Relaxed surfaces of CuAlTe2 (P-4m2)

Miller indices refer to the conventional cell with roughly a = 4.3 Å, c = 6.0 Å. A slab's termination, or an adsorbate's site, needn't be the most stable one. Unless it was free, the lattice is the bulk crystal's, which may come from another functional.

A (001) slab (6 Al, 6 Cu and 12 Te atoms), relaxed in r2SCAN:
24
Lattice="6.0074 0 0 0 6.0074 0 0 0 32.4634" pbc="T T F"
Cu 0 0 8.46
Te 1.693 1.693 8.546
Te 4.315 4.315 8.546
Al 3.004 0 10.151
Al 0 3.004 10.151
Te 4.525 1.482 11.754
Te 1.482 4.525 11.754
Cu 0 0 13.233
Cu 3.004 3.004 13.166
Te 1.512 1.512 14.649
Te 4.495 4.495 14.649
Al 3.004 0 16.232
Al 0 3.004 16.232
Te 4.516 1.491 17.815
Te 1.491 4.516 17.815
Cu 3.004 3.004 19.231
Cu 0 0 19.298
Te 1.521 1.521 20.709
Te 4.486 4.486 20.709
Al 3.004 0 22.312
Al 0 3.004 22.312
Te 4.696 1.311 23.917
Te 1.311 4.696 23.917
Cu 3.004 3.004 24.004

A (001) slab (3 Al, 3 Cu and 6 Te atoms), relaxed in r2SCAN with the first 6 atoms held:
12
Lattice="4.2478 0 0 0 4.2478 0 0 0 31.0137" pbc="T T F"
Te 2.124 0 11.748
Cu 0 0 13.198
Te 0 2.124 14.648
Al 2.124 2.124 16.232
Te 2.124 0 17.816
Cu 0 0 19.266
Cu 0 0 7.447
Te 0 2.124 8.525
Al 2.124 2.124 10.198
Te 0 2.124 20.684
Al 2.124 2.124 22.333
Te 2.124 0 23.869

A (100) slab (8 Al, 8 Cu and 16 Te atoms), relaxed in r2SCAN:
32
Lattice="4.2478 0 0 0 12.1356 0 0 0 31.2514" pbc="T T F"
Te 0 4.52 6.787
Al 2.124 4.312 8.324
Te 2.124 7.316 9.095
Cu 0 5.735 9.155
Te 2.124 1.717 9.254
Cu 0 0.526 9.878
Al 2.124 8.853 11.208
Te 0 10.512 11.21
Te 0 4.509 11.48
Al 2.124 2.912 11.575
Cu 0 11.905 13.4
Cu 0 6.025 13.55
Te 2.124 7.458 13.469
Te 2.124 1.246 13.582
Al 2.124 2.911 15.647
Te 0 4.498 15.633
Al 2.124 8.979 15.604
Te 0 10.565 15.619
Te 2.124 7.313 17.67
Cu 0 12.092 17.702
Te 2.124 1.39 17.782
Cu 0 5.838 17.851
Al 2.124 8.98 19.676
Te 0 10.577 19.772
Al 2.124 2.786 20.044
Te 0 4.444 20.041
Cu 0 6.594 21.373
Te 2.124 7.784 21.998
Cu 0 11.802 22.097
Te 2.124 1.248 22.156
Al 2.124 10.379 22.928
Te 0 10.588 24.464

A (112) slab (7 Al, 7 Cu and 14 Te atoms), relaxed in r2SCAN:
28
Lattice="6.0074 0 0 0 8.5385 0 0 0 27.1617" pbc="T T F"
Te 1.536 4.411 6.838
Te 1.414 0.098 7.118
Cu 2.596 6.488 7.778
Al 2.489 2.34 7.916
Cu 0.33 4.239 9.093
Te 4.605 6.304 9.277
Al 0.009 8.518 9.32
Te 4.637 2.256 9.395
Cu 3.06 2.212 11.424
Te 1.552 4.3 11.397
Al 3.086 6.459 11.44
Te 1.567 0.102 11.479
Te 4.56 2.164 13.526
Cu 0.084 0.085 13.581
Al 0.039 4.355 13.581
Te 4.56 6.546 13.636
Te 1.567 0.069 15.683
Al 3.086 2.251 15.721
Cu 3.06 6.497 15.738
Te 1.552 4.409 15.765
Al 0.009 0.192 17.842
Te 4.637 6.454 17.767
Te 4.605 2.405 17.884
Cu 0.33 4.471 18.068
Al 2.489 6.37 19.246
Cu 2.596 2.221 19.384
Te 1.414 0.073 20.043
Te 1.536 4.298 20.323

A (113) slab (14 Al, 14 Cu and 28 Te atoms), relaxed in r2SCAN with the first 22 atoms held:
56
Lattice="11.2712 0 0 -3.2018 11.5802 0 0 0 26.0039" pbc="T T F"
Te 8.049 0.667 10.849
Te 6.448 6.457 10.849
Al 8.902 5.578 11.324
Al 7.301 11.368 11.324
Te 0.885 1.803 11.799
Te -0.716 7.593 11.799
Cu 3.267 0.903 12.163
Cu 1.666 6.693 12.163
Te 4.848 2.898 12.527
Te 3.247 8.689 12.527
Al 7.301 2.019 13.002
Al 5.7 7.809 13.002
Te 8.955 4.034 13.477
Te 7.354 9.824 13.477
Cu 0.065 3.134 13.841
Cu -1.536 8.924 13.841
Te 1.646 5.13 14.204
Te 0.045 10.92 14.204
Al 4.099 4.25 14.68
Al 2.498 10.04 14.68
Te 7.354 0.475 15.155
Te 5.753 6.265 15.155
Te 1.756 2.428 7.462
Te -0.013 7.909 7.482
Te 4.052 9.093 8.04
Cu 0.641 0.403 8.129
Te 5.825 3.264 8.106
Al 2.223 7.451 8.612
Al 3.952 1.715 8.718
Te 9.659 4.428 9.088
Te 8.008 9.939 9.202
Cu 6.019 8.333 9.285
Cu 7.893 2.666 9.366
Al -0.753 9.117 9.618
Al 0.738 3.475 9.704
Te 2.574 5.365 10.163
Te 0.941 11.131 10.16
Cu 4.969 4.28 10.314
Cu 3.373 10.097 10.325
Cu 8.126 5.171 15.68
Cu 6.533 10.958 15.687
Te -0.021 1.525 15.831
Te -1.61 7.322 15.854
Al 2.528 0.868 16.293
Al 0.87 6.434 16.391
Cu 6.485 2.285 16.638
Cu 5.125 8.077 16.722
Te 2.603 8.432 16.795
Te 4.058 2.885 16.916
Al -2.479 9.285 17.328
Al -0.875 3.482 17.361
Te 7.964 3.854 17.885
Cu 1.006 9.862 17.893
Te 6.407 9.749 17.975
Te 0.808 5.012 18.519
Te -0.974 11.048 18.558
